Relaxed structures: Sn(100) on SrSnO3(001) (orthorhombic perovskite structure)

The metal film is strained to fit the substrate, and the learned potential PET-MAD placed it. DFT then relaxed the substrate's upper half and the film's two nearest planes, with the rest of the film rigid.

The interface (48 O, 56 Sn and 16 Sr atoms), relaxed in r2SCAN+rVV10:
120
Lattice="5.7132 0 0 0 16.1325 0 0 0 32.6373" pbc="T T F"
O 4.584 0.073 5.5
O 4.584 3.951 5.5
O 4.584 8.139 5.5
O 4.584 12.017 5.5
O 2.585 6.045 6.09
O 2.585 14.111 6.09
Sr 5.703 6.045 6.175
Sr 5.703 14.111 6.175
Sr 0.027 2.012 6.402
Sr 0.027 10.078 6.402
Sn 2.982 4.079 6.592
Sn 2.982 8.012 6.593
Sn 2.982 12.145 6.592
Sn 2.982 16.078 6.593
O 2.601 2.013 6.692
O 2.601 10.079 6.692
O 1.198 4.247 7.628
O 1.197 7.845 7.628
O 1.198 12.313 7.628
O 1.197 15.911 7.628
O 3.991 4.28 8.316
O 3.99 7.815 8.317
O 3.991 12.346 8.316
O 3.99 15.881 8.317
O 5.606 2.014 8.949
O 5.606 10.08 8.949
Sn 0.018 0.004 9.339
Sn 0.018 4.025 9.338
Sn 0.018 8.07 9.339
Sn 0.018 12.091 9.338
Sr 2.989 2.015 9.396
Sr 2.68 6.046 9.419
Sr 2.989 10.081 9.396
Sr 2.68 14.113 9.419
O 0.127 6.048 9.71
O 0.127 14.114 9.71
O 1.616 0.286 10.606
O 1.616 3.747 10.606
O 1.616 8.352 10.606
O 1.616 11.813 10.606
O 4.527 0.246 11.009
O 4.514 3.778 11.023
O 4.508 8.322 11.016
O 4.516 11.857 11.007
O 2.918 6.045 11.937
O 2.954 14.12 11.888
Sr 0.144 2.03 12.213
Sn 2.879 4.024 12.234
Sn 2.879 8.078 12.232
Sr 0.147 10.074 12.208
Sn 2.878 12.104 12.22
Sr 5.587 14.105 12.207
Sn 2.887 16.131 12.205
Sr 5.614 6.046 12.325
O 2.804 1.995 12.52
O 2.8 10.108 12.546
O 1.228 7.907 13.411
O 1.242 4.155 13.454
O 1.259 12.441 13.486
O 1.262 15.829 13.465
O 4.142 12.342 13.845
O 4.085 4.225 13.923
O 4.093 7.859 13.898
O 4.129 15.922 13.856
O 5.667 10.113 14.719
O 5.598 1.989 14.777
Sr 2.975 1.978 14.949
Sr 3.002 10.136 14.981
Sr 2.8 14.114 14.96
Sr 2.761 6.066 15.076
Sn 0.08 8.089 15.136
Sn 0.078 16.124 15.11
Sn 0.068 4.028 15.167
O 0.228 6.051 15.167
Sn 0.06 12.114 15.157
O 5.417 14.16 15.644
O 1.877 8.322 16.149
O 1.88 12.103 16.146
O 1.835 0.04 16.183
O 1.804 3.686 16.258
Sn 4.647 4.884 18.02
Sn 4.667 8.074 18.006
Sn 4.667 1.509 18.111
Sn 1.768 2.719 18.146
Sn 4.733 11.279 18.055
Sn 4.827 14.391 18.12
Sn 1.817 8.804 18.204
Sn 1.888 12.058 18.246
Sn 1.93 15.487 18.197
Sn 1.765 5.756 18.674
Sn 4.661 1.207 21.017
Sn 4.662 4.451 21.003
Sn 4.704 7.717 21.014
Sn 4.706 10.93 21.022
Sn 4.691 14.148 21.121
Sn 1.808 0.296 21.16
Sn 1.808 3.508 21.178
Sn 1.855 10.008 21.237
Sn 1.84 13.257 21.188
Sn 1.853 6.882 21.316
Sn 4.683 1.869 24.087
Sn 1.826 2.675 24.087
Sn 4.683 5.095 24.087
Sn 1.826 5.902 24.087
Sn 4.683 8.322 24.087
Sn 1.826 9.128 24.087
Sn 4.683 11.548 24.087
Sn 1.826 12.355 24.087
Sn 4.683 14.775 24.087
Sn 1.826 15.581 24.087
Sn 1.826 0.256 27.02
Sn 4.683 1.062 27.02
Sn 1.826 3.482 27.02
Sn 4.683 4.289 27.02
Sn 1.826 6.708 27.02
Sn 4.683 7.515 27.02
Sn 1.826 9.935 27.02
Sn 4.683 10.742 27.02
Sn 1.826 13.162 27.02
Sn 4.683 13.968 27.02

The strained film alone (40 Sn atoms), relaxed in r2SCAN+rVV10:
40
Lattice="5.7132 0 0 0 16.1325 0 0 0 32.6373" pbc="T T F"
Sn 4.684 4.823 18.126
Sn 4.683 11.289 18.147
Sn 4.677 1.628 18.167
Sn 4.682 8.056 18.156
Sn 4.671 14.514 18.157
Sn 1.828 12.304 18.339
Sn 1.821 15.519 18.334
Sn 1.824 2.619 18.364
Sn 1.83 5.844 18.36
Sn 1.826 9.064 18.379
Sn 4.68 1.247 21.098
Sn 4.675 4.485 21.067
Sn 4.705 7.727 21.088
Sn 4.689 10.924 21.08
Sn 4.682 14.16 21.084
Sn 1.825 0.161 21.18
Sn 1.815 3.395 21.179
Sn 1.846 6.624 21.208
Sn 1.834 9.859 21.197
Sn 1.826 13.084 21.19
Sn 4.683 1.869 24.087
Sn 1.826 2.675 24.087
Sn 4.683 5.095 24.087
Sn 1.826 5.902 24.087
Sn 4.683 8.322 24.087
Sn 1.826 9.128 24.087
Sn 4.683 11.548 24.087
Sn 1.826 12.355 24.087
Sn 4.683 14.775 24.087
Sn 1.826 15.581 24.087
Sn 1.826 0.256 27.02
Sn 4.683 1.062 27.02
Sn 1.826 3.482 27.02
Sn 4.683 4.289 27.02
Sn 1.826 6.708 27.02
Sn 4.683 7.515 27.02
Sn 1.826 9.935 27.02
Sn 4.683 10.742 27.02
Sn 1.826 13.162 27.02
Sn 4.683 13.968 27.02

The substrate's slab alone (48 O, 16 Sn and 16 Sr atoms), relaxed in r2SCAN+rVV10:
80
Lattice="5.7132 0 0 0 16.1325 0 0 0 32.6373" pbc="T T F"
O 4.584 0.073 5.5
O 4.584 3.951 5.5
O 4.584 8.139 5.5
O 4.584 12.017 5.5
O 2.585 6.045 6.09
O 2.585 14.111 6.09
Sr 5.703 6.045 6.175
Sr 5.703 14.111 6.175
Sr 0.027 2.012 6.402
Sr 0.027 10.078 6.402
Sn 2.982 4.079 6.592
Sn 2.982 8.012 6.593
Sn 2.982 12.145 6.592
Sn 2.982 16.078 6.593
O 2.601 2.013 6.692
O 2.601 10.079 6.692
O 1.198 4.247 7.628
O 1.197 7.845 7.628
O 1.198 12.313 7.628
O 1.197 15.911 7.628
O 3.991 4.28 8.316
O 3.99 7.815 8.317
O 3.991 12.346 8.316
O 3.99 15.881 8.317
O 5.606 2.014 8.949
O 5.606 10.08 8.949
Sn 0.018 0.004 9.339
Sn 0.018 4.025 9.338
Sn 0.018 8.07 9.339
Sn 0.018 12.091 9.338
Sr 2.989 2.015 9.396
Sr 2.68 6.046 9.419
Sr 2.989 10.081 9.396
Sr 2.68 14.113 9.419
O 0.127 6.048 9.71
O 0.127 14.114 9.71
O 1.616 0.286 10.606
O 1.616 3.747 10.606
O 1.616 8.352 10.606
O 1.616 11.813 10.606
O 4.492 0.27 11.027
O 4.491 3.758 11.027
O 4.492 8.336 11.027
O 4.491 11.824 11.027
O 2.975 6.048 11.883
O 2.975 14.114 11.883
Sr 0.136 2.015 12.21
Sr 5.533 6.048 12.175
Sr 0.136 10.081 12.21
Sr 5.533 14.114 12.175
Sn 2.871 0.002 12.265
Sn 2.872 4.027 12.266
Sn 2.871 8.069 12.265
Sn 2.872 12.094 12.266
O 2.743 2.015 12.651
O 2.743 10.081 12.651
O 1.129 4.28 13.284
O 1.129 7.816 13.284
O 1.129 12.347 13.284
O 1.129 15.882 13.284
O 4.045 4.252 13.982
O 4.044 7.844 13.982
O 4.045 12.319 13.982
O 4.044 15.91 13.982
O 5.452 2.015 14.905
O 5.452 10.081 14.905
Sn 0.119 4.082 15.008
Sn 0.119 8.014 15.008
Sn 0.119 12.149 15.008
Sn 0.119 16.08 15.008
Sr 2.88 2.015 15.199
Sr 2.88 10.081 15.199
Sr 2.842 6.048 15.44
Sr 2.842 14.114 15.44
O 5.44 6.048 15.517
O 5.44 14.114 15.517
O 1.72 0.078 16.102
O 1.72 3.952 16.102
O 1.72 8.144 16.102
O 1.72 12.018 16.102

The strained film alone (40 Sn atoms), relaxed in r2SCAN+rVV10:
40
Lattice="5.7132 0 0 0 16.1325 0 0 0 32.6373" pbc="T T F"
Sn 4.559 1.886 18.364
Sn 1.703 2.906 18.355
Sn 4.559 5.113 18.364
Sn 1.703 6.132 18.355
Sn 4.559 8.339 18.364
Sn 1.703 9.359 18.355
Sn 4.559 11.566 18.364
Sn 1.703 12.585 18.355
Sn 4.559 14.792 18.364
Sn 1.703 15.812 18.355
Sn 1.711 0.227 21.257
Sn 4.567 1.308 21.259
Sn 1.711 3.454 21.257
Sn 4.567 4.534 21.259
Sn 1.711 6.68 21.257
Sn 4.567 7.761 21.259
Sn 1.711 9.907 21.257
Sn 4.567 10.987 21.259
Sn 1.711 13.133 21.257
Sn 4.567 14.213 21.259
Sn 4.569 1.979 24.211
Sn 1.712 2.786 24.211
Sn 4.569 5.206 24.211
Sn 1.712 6.012 24.211
Sn 4.569 8.432 24.211
Sn 1.712 9.239 24.211
Sn 4.569 11.659 24.211
Sn 1.712 12.465 24.211
Sn 4.569 14.885 24.211
Sn 1.712 15.692 24.211
Sn 1.712 0.366 27.145
Sn 4.569 1.173 27.145
Sn 1.712 3.593 27.145
Sn 4.569 4.399 27.145
Sn 1.712 6.819 27.145
Sn 4.569 7.626 27.145
Sn 1.712 10.046 27.145
Sn 4.569 10.852 27.145
Sn 1.712 13.272 27.145
Sn 4.569 14.079 27.145
